Relaxed surfaces of SnGeO4 (I41md)

Miller indices refer to the conventional cell with roughly a = 6.5 Å, c = 6.0 Å. A slab's termination, or an adsorbate's site, needn't be the most stable one. Unless it was free, the lattice is the bulk crystal's, which may come from another functional.

A (100) slab (8 Ge, 32 O and 8 Sn atoms), relaxed in r2SCAN:
48
Lattice="6.0736 0 0 0 6.5062 0 0 0 26.5692" pbc="T T F"
O 3.181 3.253 7.002
O 5.944 3.253 7.116
Sn 1.564 3.253 8.148
O 1.673 1.181 8.22
Ge 4.516 3.253 8.174
O 1.673 5.326 8.22
O 4.476 1.218 8.334
O 4.476 5.288 8.334
Sn 0.033 0 8.509
Ge 3.07 0 8.628
O 3.163 3.253 9.535
O 0.034 3.253 9.638
O 2.988 0 10.441
O 0.171 0 10.482
Ge 0.061 3.253 11.486
Sn 3.103 3.253 11.54
O 4.723 2.007 11.6
O 4.723 4.499 11.6
O 1.489 1.974 11.674
O 1.489 4.532 11.674
Ge 1.555 0 11.762
Sn 4.624 0 11.781
O 0.172 0 12.98
O 2.98 0 12.962
O 3.209 3.253 13.589
O 6.017 3.253 13.608
Sn 1.587 3.253 14.788
Ge 4.592 3.253 14.807
O 4.526 1.279 14.895
O 4.526 5.228 14.895
Sn 0.066 0 15.029
O 1.686 1.246 14.969
O 1.686 5.26 14.969
Ge 3.098 0 15.083
O 3.208 3.253 16.087
O 6.024 3.253 16.128
O 3.071 0 16.931
O 0.126 0 17.034
Ge 0.033 3.253 17.941
Sn 3.07 3.253 18.06
O 1.439 2.035 18.235
O 1.439 4.471 18.235
O 4.71 2.072 18.349
O 4.71 4.434 18.349
Ge 1.479 0 18.395
Sn 4.6 0 18.421
O 2.907 0 19.453
O 0.144 0 19.567

A (110) slab (6 Ge, 24 O and 6 Sn atoms), relaxed in r2SCAN:
36
Lattice="5.5125 0 0 -2.1666 5.0689 0 0 0 27.5704" pbc="T T F"
O 2.911 1.521 7.012
O -0.746 4.294 7.087
Sn 4.335 2.551 7.965
Ge 2.63 0.091 8.091
O 4.361 0.586 8.744
O 0.557 3.27 8.926
O 1.644 0.805 9.488
O 3.165 3.161 9.482
Ge 1.601 2.541 10.324
Sn 3.289 5.027 10.325
O 0.088 1.797 11.228
O 1.646 4.197 11.182
O 2.83 1.833 11.754
O -1.096 4.167 11.76
Ge 4.377 2.517 12.631
Sn 0.523 5.049 12.636
O 4.34 0.831 13.526
O 0.372 3.201 13.493
O 3.256 3.366 14.045
O 1.455 0.667 14.077
Sn 1.606 2.515 14.934
Ge 3.294 5.051 14.939
O -0.013 1.632 15.81
O 1.747 4.368 15.817
O -0.995 4.332 16.342
O 2.729 1.662 16.388
Ge 2.684 0.006 17.246
Sn 4.372 2.493 17.246
O 4.249 0.627 18.089
O 0.561 3.339 18.082
O 1.641 0.735 18.644
O 3.277 3.12 18.826
Ge 1.547 2.626 19.479
Sn 5.418 0.017 19.605
O 0.338 1.759 20.483
O 1.828 4.055 20.558

A (321) slab (12 Ge, 48 O and 12 Sn atoms), relaxed in r2SCAN with the first 28 atoms held:
72
Lattice="5.5125 0 0 -2.6602 13.4815 0 0 0 25.0428" pbc="T T F"
O 1.613 3.605 10.6
O 0.71 10.081 10.696
Ge 1.655 5.497 10.865
O 2.696 1.048 10.984
O 1.694 7.343 11.125
Ge 2.245 11.046 11.297
O -0.192 1.075 11.539
O -1.063 7.531 11.642
Sn -0.028 3.1 11.735
O 0.12 5.142 11.945
O -1.769 11.987 11.886
Sn 0.562 8.65 12.167
O 1.119 12.322 12.329
O 2.876 5.317 12.425
Ge 3.821 0.732 12.594
O 2.203 9.765 12.714
O 3.86 2.579 12.855
Ge -1.101 6.282 13.027
O -0.685 9.792 13.268
O 1.104 2.767 13.372
Sn -0.522 11.817 13.464
O 0.398 7.222 13.616
O 2.286 0.377 13.675
Sn 2.728 3.885 13.897
O 3.286 7.558 14.059
O 5.043 0.552 14.155
Ge 3.328 9.449 14.324
O 4.369 5.001 14.443
O 2.575 13.407 7.056
O -0.181 3.16 7.248
O -0.593 6.176 7.233
Ge -0.251 1.556 7.814
O 0.667 10.615 7.857
O 2.681 3.551 8.148
Ge 0.53 7.05 8.249
O 2.055 7.842 8.208
Sn 1.18 12.521 8.228
Sn 4.37 4.584 8.417
O 3.686 1.092 8.596
O -0.554 8.408 8.881
O 1.081 1.391 9.026
Ge -0.414 10.271 9.263
O -0.569 12.141 9.296
O 0.479 5.698 9.428
Ge 2.696 2.449 9.56
O 3.179 5.798 9.776
Sn 3.256 7.815 9.882
O 2.272 12.261 9.89
O 4.336 3.238 10.061
O 3.453 9.898 10.126
Sn -1.586 13.429 10.478
O -2.204 11.311 14.565
Ge 1.098 1.425 14.718
O 1.561 5.015 15.175
O 0.543 11.603 15.222
Sn 1.694 7.044 15.284
O 1.74 9.086 15.305
O 2.638 2.471 15.362
O 0.098 2.81 15.67
O -0.992 9.311 15.735
Ge -0.108 4.654 15.909
Sn 2.318 12.638 15.879
O 1.092 0.314 16.116
Ge 0.75 10.197 16.401
O 0.061 6.453 16.452
Sn 4.031 2.224 16.745
O 2.72 7.058 17.06
O 3.984 0.4 17.23
O 4.294 4.16 17.25
Sn -1.111 7.949 17.156
O 2.043 11.109 17.183
O 0.287 9.139 17.846

A (211) slab (8 Ge, 32 O and 8 Sn atoms), relaxed in r2SCAN with the first 18 atoms held:
48
Lattice="5.5125 0 0 -0.4936 8.8868 0 0 0 24.7321" pbc="T T F"
O 2.565 4.8 10.561
O 0.514 0.097 10.718
Ge -0.018 7.122 10.822
O -0.06 5.215 10.93
O 3.271 0.382 11.189
Sn 4.895 1.581 11.486
O 1.023 2.782 11.805
O 3.959 6.984 11.951
Sn 3.811 4.94 12.142
O 3.648 2.916 12.344
O 1.203 7.249 12.388
Ge 2.738 8.312 12.79
O 4.731 0.463 13.185
O 2.187 4.647 13.342
Ge 2.149 2.785 13.446
O 2.106 0.878 13.554
O 4.944 4.932 13.813
Sn 1.055 6.131 14.11
O 3.172 7.166 7.168
O 3.723 4.175 7.743
O 0.819 0.103 7.78
Ge 4.319 8.215 7.975
O 3.719 0.851 8.234
Ge 3.698 2.709 8.598
O 1.044 4.642 8.55
Sn 2.68 5.779 8.631
Sn 2.055 0.322 9.434
O 2.16 2.371 9.432
O 4.302 7.068 9.367
O 1.481 7.21 9.662
O 5.022 2.707 9.779
Ge 1.043 3.875 10.182
O 2.676 7.335 14.435
O 0.571 2.65 14.477
Sn 0.514 0.643 14.913
O 3.278 2.934 14.951
O -0.147 7.471 15.1
Ge 4.945 3.895 15.36
O 0.972 4.986 15.827
Ge 3.721 7.312 15.942
O 3.942 5.391 16.057
O 4.391 0.245 16.169
O 1.652 0.748 16.539
Sn 3.183 1.899 16.718
O 4.891 2.942 16.875
Sn 2.376 5.03 17.228
O 2.631 7.003 17.373
O 2.347 3.294 18.023
